Relaxed structures from a DFT study of a C dangling bond (backed by three Si) near the interface of SiO2 on the polar faces of 4H-SiC

They can include metastable forms and reference structures, such as a clean host or a free molecule. Learned potentials proposed many of the starting structures, and made any amorphous part.

A reaction's end (C91H7O63Si120, net moment 1 μB), relaxed in r2SCAN:
281
Lattice="11.0972 0 0 -0.4268 11.089 0 -0.8096 0.6209 25.9901" pbc="T T T"
C 4.062 4.638 0.497
C 4.932 1.638 0.631
C 3.171 7.626 0.616
C 7.964 1.046 0.721
C 0.973 5.304 0.72
C 6.163 6.862 0.686
C 8.282 9.026 0.695
C 2.314 10.562 0.747
C 10.851 0.113 0.754
C 1.886 2.384 0.75
C 10.015 3.054 0.776
C 7.034 3.89 0.767
C 9.184 6.068 0.807
C 0.186 8.29 0.793
C 5.313 9.815 0.91
Si 3.626 2.901 1.223
Si 2.755 5.854 1.161
Si 7.048 10.327 1.249
Si 6.596 2.175 1.335
Si 5.74 5.13 1.284
Si 7.855 7.322 1.345
Si 4.878 8.073 1.315
Si 1.898 8.82 1.333
Si 4.026 11.052 1.341
Si 1.458 0.663 1.37
Si 0.606 3.581 1.375
Si 8.738 4.319 1.382
Si -0.224 6.587 1.427
Si 9.987 9.5 1.369
Si 9.635 1.368 1.485
C 2.751 5.843 3.118
C 6.595 2.151 3.224
C 3.62 2.899 3.154
C 5.73 5.111 3.186
C 7.876 7.319 3.227
C 4.879 8.068 3.212
C 1.907 8.806 3.223
C 7.039 10.313 3.187
C 4.033 11.039 3.235
C 1.468 0.67 3.252
C 9.603 1.389 3.321
C 0.619 3.61 3.254
C 8.736 4.356 3.255
C -0.221 6.573 3.281
C 10.003 9.521 3.251
Si 3.183 1.182 3.85
Si 5.311 3.386 3.834
Si 2.341 4.127 3.814
Si 7.439 5.595 3.848
Si 4.449 6.337 3.818
Si 1.498 7.073 3.844
Si 6.593 8.572 3.828
Si 6.172 0.429 3.851
Si 0.21 1.897 3.913
Si 8.299 2.632 3.882
Si 10.446 4.845 3.885
Si 9.583 7.805 3.882
Si 3.608 9.307 3.855
Si 0.621 10.027 3.873
Si 8.731 10.752 3.892
C 6.17 0.417 5.747
C 5.314 3.38 5.737
C 2.344 4.126 5.728
C 7.443 5.596 5.741
C 4.454 6.342 5.724
C 1.494 7.074 5.742
C 6.591 8.566 5.73
C 3.184 1.174 5.754
C 0.201 1.898 5.789
C 8.297 2.632 5.764
C 10.444 4.85 5.765
C 9.585 7.808 5.765
C 3.609 9.304 5.753
C 0.623 10.03 5.769
C 8.726 10.756 5.774
Si 1.482 0.669 6.4
Si 9.579 1.396 6.384
Si 6.586 2.138 6.374
Si 3.614 2.893 6.382
Si 0.64 3.629 6.378
Si 8.728 4.361 6.37
Si 5.731 5.111 6.358
Si 2.763 5.844 6.379
Si -0.216 6.579 6.369
Si 7.865 7.328 6.36
Si 4.885 8.067 6.367
Si 1.909 8.799 6.386
Si 10.012 9.532 6.396
Si 7.016 10.278 6.391
Si 4.038 11.027 6.385
C 8.731 4.359 8.248
C 5.727 5.113 8.243
C -0.212 6.583 8.246
C 7.863 7.334 8.237
C 1.48 0.672 8.291
C 9.577 1.393 8.257
C 6.582 2.128 8.258
C 3.614 2.887 8.283
C 0.645 3.63 8.258
C 2.76 5.843 8.278
C 4.887 8.065 8.264
C 1.908 8.799 8.278
C 10.012 9.537 8.281
C 7.015 10.281 8.285
C 4.035 11.022 8.284
Si 6.993 3.86 8.84
Si 9.163 6.116 8.83
Si 7.875 0.919 8.917
Si 4.883 1.653 8.939
Si 1.91 2.403 8.925
Si 10.039 3.109 8.853
Si 4.034 4.61 8.919
Si 1.053 5.348 8.912
Si 6.165 6.833 8.89
Si 3.189 7.568 8.917
Si 0.198 8.303 8.903
Si 8.297 9.048 8.905
Si 5.309 9.786 8.922
Si 2.332 10.525 8.917
Si -0.664 11.268 8.91
C 10.05 3.097 10.716
C 6.984 3.85 10.692
C 9.162 6.121 10.68
C 7.878 0.924 10.829
C 1.907 2.411 10.833
C 4.038 4.611 10.828
C 1.051 5.345 10.824
C 6.166 6.831 10.789
C 3.192 7.569 10.825
C 0.193 8.297 10.795
C 8.295 9.047 10.802
C 5.309 9.785 10.829
C 2.327 10.526 10.807
C -0.668 11.276 10.803
C 4.88 1.652 10.87
Si 8.732 4.356 11.111
Si 1.472 0.677 11.417
Si 5.771 5.094 11.397
Si -0.258 6.563 11.405
Si 7.881 7.301 11.396
Si 1.896 8.801 11.426
Si 10.013 9.545 11.405
Si 7.02 10.281 11.448
Si 9.586 1.427 11.459
Si 6.605 2.165 11.457
Si 3.6 2.903 11.505
Si 0.603 3.623 11.463
Si 2.764 5.845 11.462
Si 4.901 8.061 11.47
Si 4.021 10.999 11.485
C 8.738 4.34 12.836
C 1.475 0.678 13.275
C 5.814 5.081 13.28
C -0.286 6.535 13.309
C 7.899 7.272 13.295
C 1.877 8.797 13.302
C 10.015 9.56 13.276
C 7.019 10.281 13.338
C 9.583 1.453 13.441
C 6.618 2.177 13.392
C 0.564 3.627 13.419
C 2.782 5.859 13.369
C 4.918 8.055 13.415
C 4.018 10.981 13.408
C 3.582 2.921 13.469
Si 7.635 5.439 13.811
Si 8.354 2.88 13.894
Si 10.194 4.794 13.864
Si 4.552 6.299 13.935
Si 1.419 7.074 13.908
Si 9.595 7.817 13.861
Si 0.617 10.046 13.898
Si 8.728 10.779 13.943
Si 6.167 0.429 13.975
Si 3.162 1.148 13.972
Si 0.224 1.875 14.005
Si 5.346 3.413 13.973
Si 6.66 8.528 13.975
Si 3.555 9.216 14.043
Si 2.245 4.196 14.053
C 8.717 4.408 15.162
H 1.259 7.148 15.355
O 9.536 7.949 15.493
O 0.672 10.214 15.545
O 6.05 0.436 15.593
O 2.957 1.03 15.604
O 5.507 3.621 15.606
O 4.787 6.161 15.566
O 6.986 8.566 15.61
O 8.732 10.522 15.577
O 0.426 1.66 15.668
O 1.99 4.479 15.671
O 3.327 8.939 15.662
Si 8.484 9.01 16.145
Si 1.532 0.548 16.235
H 8.697 4.448 16.248
Si 5.181 4.91 16.534
H 10.384 1.734 17.122
Si 2.394 5.127 17.111
O 2.438 6.744 17.109
Si 3.077 8.24 17.122
Si 6.211 0.742 17.157
O 7.434 1.782 17.329
O 3.875 4.562 17.422
O 6.271 5.277 17.665
O 8.752 8.957 17.713
O 4.872 1.44 17.765
O 4.539 8.171 17.796
O 1.227 11.506 17.836
O 6.077 10.398 17.87
O 9.996 1.509 17.98
O 2.089 9.104 18.073
O 1.494 4.572 18.337
Si 8.588 2.145 18.403
O 8.717 3.767 18.528
Si 5.575 9.06 18.645
O 8.946 6.476 18.706
Si 8.388 7.983 18.947
Si 1.478 10.324 18.947
O 6.776 8.06 19.055
Si 4.549 2.206 19.162
O 2.986 2.595 19.295
Si 5.877 5.032 19.261
O 5.485 3.475 19.419
Si 8.696 5.072 19.492
O 0.059 10.017 19.646
Si 1.874 3.697 19.664
H 4.824 5.926 19.733
O 8.129 1.452 19.795
O 4.85 9.551 19.989
O 7.221 5.227 20.144
O 0.518 2.992 20.207
O 2.502 10.662 20.179
O 4.962 1.159 20.314
O 9.048 8.584 20.281
O 9.793 4.866 20.653
Si 4.055 10.757 20.687
Si 10.089 9.695 20.815
O 2.425 4.651 20.884
Si 8.652 1.159 21.292
Si -0.527 3.598 21.304
O 9.249 10.988 21.306
O 9.507 2.472 21.735
O 1.046 6.704 21.751
O -0.227 9.038 22.073
O 7.348 0.897 22.239
Si 1.643 5.253 22.178
O 4.516 10.648 22.238
O 0.402 4.222 22.503
Si 0.197 7.649 22.755
Si 5.606 11.509 23.093
O 9.966 6.811 23.201
O 2.525 5.524 23.508
O 5.21 1.591 23.806
O 1.147 7.933 24.042
O 8.836 4.468 24.092
O 4.097 3.708 24.216
O 9.78 2.044 24.317
O 5.084 5.993 24.303
O 3.937 8.18 24.256
O 6.677 8.259 24.262
O 2.402 10.129 24.333
O 8.681 10.402 24.32
O -0.006 11.226 24.328
O 2.609 1.593 24.358
O 6.111 10.662 24.367
Si 9.591 5.886 24.465
Si 3.678 5.186 24.6
Si 4.067 2.209 24.737
Si 5.324 7.519 24.807
Si 2.45 8.573 24.759
Si 7.299 9.683 24.837
Si 1.497 11.322 24.894
Si 9.63 11.631 24.879
Si 8.804 3.13 25.038
O 7.451 2.146 25.314
O -0.093 5.672 25.279
O 8.545 6.768 25.348
H 0.993 3.016 25.645
H 6.257 4.5 25.662
H -0.645 8.863 25.688

A reaction's end (C91H9O63Si120, net moment 1 μB), relaxed in HSE06:
283
Lattice="11.0972 0 0 -0.4268 11.089 0 -0.8096 0.6209 25.9901" pbc="T T T"
C 4.043 4.638 0.513
C 4.937 1.627 0.647
C 3.143 7.621 0.64
C 0.944 5.298 0.729
C 6.137 6.867 0.712
C 8.263 9.037 0.713
C 10.837 0.122 0.782
C 7.947 1.053 0.763
C 1.878 2.382 0.763
C 9.995 3.054 0.808
C 7.015 3.893 0.797
C 9.165 6.077 0.813
C 0.169 8.295 0.816
C 2.314 10.557 0.751
C 5.304 9.815 0.95
Si 3.621 2.896 1.232
Si 2.729 5.847 1.181
Si 5.719 5.133 1.305
Si 4.853 8.073 1.344
Si 7.038 10.334 1.29
Si 1.452 0.662 1.383
Si 6.582 2.179 1.378
Si 0.592 3.577 1.394
Si 8.721 4.326 1.404
Si -0.243 6.588 1.445
Si 7.836 7.329 1.359
Si 1.881 8.821 1.354
Si 9.971 9.506 1.388
Si 4.016 11.055 1.383
Si 9.622 1.37 1.519
C 2.735 5.842 3.131
C 3.61 2.899 3.164
C 5.713 5.114 3.205
C 7.862 7.323 3.241
C 4.86 8.068 3.233
C 1.894 8.809 3.24
C 7.029 10.317 3.213
C 1.459 0.669 3.264
C 9.591 1.391 3.35
C 6.58 2.155 3.257
C 0.608 3.608 3.271
C 8.723 4.362 3.274
C -0.234 6.574 3.297
C 9.989 9.525 3.269
C 4.016 11.045 3.263
Si 2.33 4.125 3.825
Si 4.433 6.339 3.834
Si 6.578 8.574 3.843
Si 6.159 0.431 3.874
Si 3.17 1.185 3.869
Si 0.201 1.896 3.929
Si 8.287 2.637 3.901
Si 5.296 3.39 3.853
Si 10.434 4.846 3.898
Si 7.424 5.599 3.862
Si 1.485 7.074 3.856
Si 9.569 7.807 3.894
Si 3.594 9.309 3.874
Si 0.609 10.029 3.887
Si 8.719 10.754 3.914
C 2.336 4.127 5.736
C 4.443 6.343 5.735
C 6.58 8.567 5.741
C 6.161 0.418 5.763
C 3.174 1.177 5.768
C 0.194 1.898 5.801
C 8.288 2.634 5.779
C 5.303 3.383 5.751
C 10.435 4.851 5.775
C 7.432 5.598 5.751
C 1.485 7.075 5.75
C 9.576 7.809 5.775
C 3.598 9.306 5.766
C 0.614 10.032 5.78
C 8.717 10.756 5.79
Si 1.474 0.67 6.41
Si 9.572 1.397 6.392
Si 6.577 2.14 6.383
Si 3.604 2.896 6.393
Si 0.633 3.63 6.384
Si 8.719 4.364 6.377
Si 5.72 5.113 6.366
Si 2.753 5.845 6.387
Si -0.224 6.58 6.374
Si 7.856 7.33 6.366
Si 4.876 8.068 6.375
Si 1.899 8.8 6.394
Si 10.004 9.533 6.405
Si 7.007 10.279 6.402
Si 4.028 11.029 6.396
C 5.721 5.115 8.247
C -0.216 6.585 8.248
C 7.856 7.336 8.24
C 1.474 0.672 8.297
C 9.572 1.394 8.261
C 6.575 2.129 8.263
C 3.608 2.889 8.289
C 0.64 3.631 8.26
C 8.726 4.361 8.253
C 2.754 5.844 8.282
C 4.881 8.067 8.268
C 1.902 8.799 8.282
C 10.007 9.537 8.287
C 7.009 10.282 8.291
C 4.029 11.024 8.29
Si 6.987 3.86 8.838
Si 9.158 6.118 8.827
Si 7.87 0.921 8.919
Si 4.878 1.655 8.944
Si 1.905 2.404 8.928
Si 10.036 3.108 8.851
Si 4.029 4.611 8.921
Si 1.048 5.349 8.913
Si 6.159 6.834 8.891
Si 3.184 7.568 8.919
Si 0.194 8.303 8.904
Si 8.292 9.049 8.906
Si 5.303 9.787 8.925
Si 2.327 10.525 8.919
Si -0.669 11.269 8.912
C 10.051 3.095 10.71
C 6.981 3.85 10.686
C 9.161 6.123 10.673
C 7.876 0.925 10.827
C 1.906 2.412 10.832
C 4.036 4.611 10.824
C 1.05 5.344 10.82
C 6.164 6.833 10.785
C 3.191 7.57 10.822
C 0.192 8.297 10.792
C 8.293 9.047 10.798
C 5.307 9.786 10.826
C 2.326 10.526 10.805
C -0.67 11.276 10.801
C 4.878 1.653 10.87
Si 8.731 4.356 11.091
Si 1.47 0.677 11.409
Si 5.77 5.095 11.388
Si -0.259 6.562 11.398
Si 7.88 7.301 11.388
Si 1.895 8.801 11.421
Si 10.012 9.544 11.396
Si 7.019 10.282 11.44
Si 9.586 1.428 11.456
Si 6.604 2.166 11.452
Si 3.599 2.903 11.502
Si 0.602 3.623 11.458
Si 2.763 5.846 11.454
Si 4.9 8.062 11.465
Si 4.02 11 11.482
C 8.74 4.338 12.814
C 1.478 0.678 13.265
C 5.818 5.082 13.266
C -0.284 6.532 13.297
C 7.901 7.269 13.281
C 1.879 8.796 13.295
C 10.017 9.558 13.264
C 7.021 10.28 13.327
C 9.584 1.454 13.431
C 6.621 2.178 13.382
C 0.564 3.627 13.41
C 2.785 5.86 13.357
C 4.921 8.056 13.404
C 4.021 10.981 13.403
C 3.583 2.922 13.462
Si 10.193 4.793 13.843
Si 7.639 5.437 13.789
Si 9.597 7.814 13.844
Si 8.357 2.882 13.873
Si 4.557 6.299 13.919
Si 1.422 7.071 13.895
Si 0.619 10.046 13.884
Si 8.73 10.775 13.928
Si 6.171 0.429 13.965
Si 3.163 1.147 13.963
Si 0.228 1.873 13.991
Si 5.35 3.416 13.959
Si 2.248 4.198 14.04
Si 6.666 8.527 13.959
Si 3.558 9.216 14.034
C 8.72 4.409 15.13
H 1.263 7.141 15.343
O 4.8 6.165 15.546
O 9.542 7.943 15.473
O 0.672 10.213 15.529
O 6.068 0.435 15.581
O 2.957 1.023 15.592
O 0.439 1.658 15.65
O 5.518 3.632 15.587
O 6.996 8.562 15.589
O 8.738 10.512 15.557
O 1.999 4.489 15.655
O 3.336 8.941 15.652
Si 8.492 9.003 16.123
Si 1.535 0.539 16.221
H 8.703 4.45 16.215
Si 5.193 4.918 16.514
H 10.424 1.792 17.039
Si 6.235 0.748 17.141
Si 2.41 5.141 17.088
O 2.456 6.755 17.085
Si 3.092 8.249 17.113
O 7.468 1.772 17.305
O 3.888 4.576 17.399
O 6.279 5.283 17.646
O 4.906 1.465 17.74
O 8.76 8.948 17.689
O 4.546 8.195 17.801
O 1.231 11.485 17.822
O 10.047 1.572 17.9
O 6.079 10.41 17.868
O 2.099 9.098 18.068
O 1.518 4.593 18.319
Si 8.635 2.161 18.352
O 8.723 3.783 18.489
Si 5.59 9.075 18.648
O 8.959 6.48 18.697
Si 8.403 7.986 18.932
Si 1.499 10.318 18.944
O 6.793 8.076 19.048
Si 4.57 2.221 19.136
Si 5.892 5.041 19.242
O 3.009 2.607 19.262
O 5.497 3.489 19.406
Si 8.71 5.072 19.47
Si 1.904 3.711 19.636
O 8.23 1.446 19.743
H 4.845 5.939 19.719
O 0.102 10.001 19.677
O 4.885 9.563 20.004
O 7.238 5.229 20.122
O 0.552 3.001 20.167
O 2.537 10.666 20.16
O 4.981 1.171 20.282
O 9.073 8.582 20.26
O 9.805 4.843 20.625
Si 4.082 10.776 20.678
Si -0.98 9.669 20.827
O 2.452 4.655 20.862
Si 8.718 1.158 21.247
Si -0.49 3.591 21.27
O 9.279 10.964 21.308
O 9.577 2.45 21.716
O 1.036 6.672 21.744
O 7.384 0.951 22.149
O -0.236 8.984 22.096
Si 1.664 5.234 22.16
O 4.551 10.708 22.233
O 0.433 4.197 22.473
Si 0.171 7.582 22.764
Si 5.676 11.581 23.038
O 9.934 6.752 23.2
O 2.54 5.493 23.492
O 5.298 1.679 23.756
O 8.766 4.473 24.142
O 1.105 7.769 24.079
O 2.125 10.011 24.248
O 2.708 1.507 24.339
O 9.661 2.036 24.329
O 4.09 3.701 24.262
O 5.05 6.018 24.324
O 3.884 8.207 24.299
O 6.623 8.293 24.301
O 6.258 10.743 24.277
O -0.025 11.39 24.335
O 8.752 10.345 24.379
Si 9.549 5.876 24.493
Si 3.665 5.179 24.616
H 3.954 10.749 24.643
Si 4.127 2.188 24.736
Si 5.277 7.541 24.837
Si 2.362 8.51 24.773
Si 7.319 9.693 24.848
Si 1.472 11.317 24.892
Si 9.601 11.655 24.909
Si 8.74 3.135 25.081
O -0.147 5.644 25.317
O 7.388 2.175 25.386
O 8.53 6.79 25.37
H 4.268 10.708 25.357
H 0.983 3.011 25.659
H 6.231 4.498 25.693
H -0.665 8.873 25.712

A reaction's end (C91H9O63Si120, net moment 1 μB), relaxed in HSE06:
283
Lattice="11.0972 0 0 -0.4268 11.089 0 -0.8096 0.6209 25.9901" pbc="T T T"
C 4.038 4.665 0.543
C 0.934 5.347 0.742
C 6.12 6.907 0.726
C 3.136 7.669 0.654
C 8.222 9.109 0.702
C 10.822 0.174 0.785
C 7.913 1.109 0.765
C 1.852 2.44 0.793
C 9.972 3.106 0.816
C 7.006 3.943 0.834
C 9.153 6.131 0.811
C 0.15 8.348 0.814
C 5.265 9.858 0.828
C 2.301 10.627 0.758
C 4.863 1.722 1.042
Si 2.722 5.893 1.188
Si 3.564 2.976 1.324
Si 5.708 5.175 1.335
Si 6.988 10.387 1.309
Si 1.435 0.716 1.398
Si 6.579 2.244 1.447
Si 0.566 3.629 1.411
Si 8.709 4.38 1.421
Si -0.256 6.64 1.448
Si 7.82 7.385 1.352
Si 4.842 8.125 1.367
Si 1.866 8.876 1.351
Si 9.943 9.559 1.382
Si 3.993 11.074 1.438
Si 9.596 1.418 1.522
C 2.722 5.882 3.144
C 3.575 2.954 3.242
C 5.7 5.152 3.229
C 7.848 7.366 3.24
C 4.848 8.106 3.247
C 1.878 8.851 3.242
C 7.003 10.357 3.221
C 1.445 0.709 3.279
C 6.584 2.2 3.317
C 0.588 3.652 3.288
C 8.712 4.405 3.291
C -0.249 6.616 3.301
C 9.969 9.566 3.267
C 4.001 11.057 3.309
C 9.575 1.431 3.356
Si 4.419 6.377 3.849
Si 6.144 0.468 3.902
Si 3.155 1.217 3.896
Si 0.186 1.935 3.939
Si 8.285 2.68 3.932
Si 5.281 3.43 3.888
Si 2.302 4.175 3.865
Si 10.419 4.889 3.912
Si 7.413 5.64 3.873
Si 1.47 7.115 3.86
Si 9.554 7.848 3.897
Si 6.564 8.611 3.854
Si 3.576 9.334 3.903
Si 0.591 10.067 3.891
Si 8.699 10.792 3.917
C 4.431 6.372 5.749
C 6.15 0.446 5.785
C 3.162 1.203 5.79
C 0.182 1.929 5.812
C 8.284 2.667 5.803
C 5.292 3.414 5.779
C 2.316 4.163 5.766
C 10.423 4.884 5.787
C 7.421 5.629 5.763
C 1.473 7.106 5.756
C 9.564 7.84 5.779
C 6.569 8.596 5.751
C 3.584 9.328 5.789
C 0.601 10.061 5.786
C 8.704 10.787 5.795
Si 1.461 0.697 6.421
Si 9.563 1.425 6.405
Si 6.569 2.168 6.4
Si 3.59 2.925 6.41
Si 0.617 3.66 6.4
Si 8.71 4.396 6.392
Si 5.71 5.143 6.381
Si 2.74 5.878 6.402
Si -0.235 6.611 6.381
Si 7.846 7.359 6.375
Si 4.865 8.094 6.389
Si 1.885 8.826 6.405
Si 9.991 9.562 6.41
Si 6.997 10.306 6.414
Si 4.016 11.053 6.412
C 7.85 7.356 8.248
C 1.464 0.692 8.306
C 9.564 1.412 8.272
C 6.569 2.149 8.277
C 3.599 2.909 8.303
C 0.629 3.651 8.274
C 8.718 4.382 8.266
C 5.713 5.136 8.259
C 2.745 5.867 8.294
C -0.225 6.606 8.255
C 4.875 8.086 8.28
C 1.892 8.819 8.291
C 9.998 9.558 8.291
C 7.002 10.302 8.3
C 4.021 11.043 8.303
Si 6.979 3.88 8.848
Si 9.151 6.137 8.835
Si 7.863 0.938 8.928
Si 1.896 2.423 8.937
Si 10.027 3.126 8.862
Si 4.021 4.631 8.931
Si 1.04 5.369 8.922
Si 6.154 6.853 8.9
Si 3.177 7.587 8.928
Si 0.184 8.322 8.909
Si 8.285 9.066 8.912
Si 5.297 9.804 8.933
Si 2.318 10.543 8.924
Si -0.677 11.286 8.92
Si 4.87 1.673 8.952
C 10.046 3.105 10.719
C 6.976 3.86 10.695
C 9.156 6.133 10.68
C 7.872 0.934 10.834
C 1.9 2.423 10.838
C 4.031 4.622 10.833
C 1.046 5.355 10.827
C 6.161 6.841 10.791
C 3.187 7.58 10.828
C 0.185 8.307 10.795
C 8.29 9.056 10.801
C 5.304 9.795 10.832
C 2.32 10.536 10.807
C -0.676 11.286 10.807
C 4.873 1.663 10.874
Si 8.726 4.366 11.098
Si 1.466 0.686 11.41
Si 5.766 5.104 11.395
Si -0.263 6.572 11.402
Si 7.877 7.309 11.393
Si 1.889 8.809 11.418
Si 10.007 9.553 11.399
Si 7.017 10.288 11.443
Si 9.581 1.436 11.463
Si 6.6 2.174 11.456
Si 3.594 2.912 11.505
Si 0.597 3.634 11.463
Si 2.759 5.855 11.463
Si 4.898 8.068 11.468
Si 4.016 11.008 11.479
C 8.737 4.341 12.82
C 1.477 0.679 13.263
C 5.818 5.081 13.271
C -0.285 6.534 13.298
C 7.901 7.27 13.284
C 1.875 8.797 13.285
C 10.014 9.56 13.265
C 7.024 10.278 13.326
C 9.583 1.455 13.44
C 6.621 2.176 13.383
C 0.562 3.63 13.411
C 2.783 5.861 13.368
C 4.924 8.052 13.404
C 4.019 10.979 13.393
C 3.581 2.922 13.461
Si 10.192 4.796 13.847
Si 7.637 5.439 13.795
Si 9.597 7.814 13.843
Si 8.355 2.884 13.879
Si 4.558 6.294 13.928
Si 1.419 7.075 13.897
Si 0.618 10.045 13.877
Si 8.73 10.774 13.935
Si 6.171 0.422 13.953
Si 3.165 1.145 13.957
Si 0.231 1.875 13.987
Si 5.349 3.411 13.957
Si 2.247 4.193 14.043
Si 6.667 8.526 13.961
Si 3.557 9.211 14.012
C 8.719 4.412 15.136
H 1.255 7.149 15.344
O 9.55 7.936 15.472
O 0.671 10.204 15.52
O 6.068 0.391 15.565
O 2.969 1.008 15.586
O 0.461 1.656 15.641
O 5.521 3.608 15.585
O 4.802 6.135 15.554
O 7.003 8.552 15.59
O 3.326 8.908 15.616
O 8.74 10.502 15.565
O 1.999 4.451 15.663
Si 8.499 8.99 16.127
Si 1.546 0.525 16.21
H 8.702 4.454 16.22
Si 5.197 4.885 16.52
H 10.468 1.799 16.963
Si 6.254 0.698 17.121
Si 2.414 5.091 17.098
O 2.45 6.705 17.076
Si 3.127 8.182 17.06
O 7.492 1.721 17.267
O 3.895 4.535 17.407
O 4.928 1.426 17.71
O 6.285 5.214 17.661
O 4.616 8.083 17.662
O 8.77 8.907 17.692
O 10.091 1.563 17.821
O 6.096 10.354 17.843
O 1.248 11.444 17.806
O 2.186 9.061 18.029
Si 8.675 2.114 18.293
O 1.54 4.535 18.339
O 8.737 3.733 18.467
Si 5.6 8.982 18.556
O 8.973 6.421 18.69
Si 8.411 7.926 18.921
Si 1.511 10.244 18.889
O 6.802 8.011 19.02
Si 4.59 2.132 19.129
O 3.032 2.529 19.264
Si 5.905 4.951 19.255
O 5.519 3.395 19.431
Si 8.726 5.01 19.461
O 0.104 9.837 19.544
Si 1.923 3.629 19.643
O 8.311 1.357 19.669
H 4.855 5.841 19.742
O 4.771 9.407 19.853
O 7.257 5.155 20.122
O 4.995 1.014 20.215
O 0.564 2.922 20.164
O 2.483 10.596 20.155
O 9.065 8.511 20.264
O 9.825 4.772 20.615
Si 4.052 10.626 20.592
Si -0.921 9.568 20.756
O 2.474 4.544 20.89
Si 8.804 1.044 21.161
O 9.432 10.915 21.228
Si -0.483 3.512 21.262
O 9.574 2.369 21.693
O 1.132 6.573 21.836
O 7.475 0.683 22.004
O -0.134 8.909 22.007
O 4.597 10.455 22.112
Si 1.699 5.101 22.206
O 0.43 4.103 22.479
Si 0.245 7.55 22.768
Si 5.674 11.473 22.796
O 5.231 1.736 23.002
O 9.979 6.769 23.206
O 2.598 5.232 23.543
O 8.765 4.514 24.14
O 1.156 7.861 24.072
O 6.11 10.838 24.228
O 2.736 1.587 24.255
Si 4.307 2.042 24.288
O 9.683 2.1 24.347
O 3.892 8.207 24.292
O 6.587 8.376 24.31
O 2.304 10.124 24.339
O 5.059 6.019 24.353
O 8.666 10.469 24.361
O -0.005 11.395 24.358
O 4.355 3.619 24.496
Si 9.55 5.913 24.499
Si 3.743 5.083 24.681
Si 5.274 7.556 24.849
Si 2.406 8.581 24.796
Si 7.227 9.815 24.829
Si 10.034 0.621 24.911
Si 1.517 11.403 24.892
Si 8.728 3.181 25.087
H 4.968 1.303 25.343
O -0.145 5.699 25.326
O 7.36 2.226 25.377
O 8.515 6.822 25.364
H 0.994 3.083 25.687
H 6.226 4.516 25.733
H -0.682 8.918 25.709
H 4.413 10.477 25.727
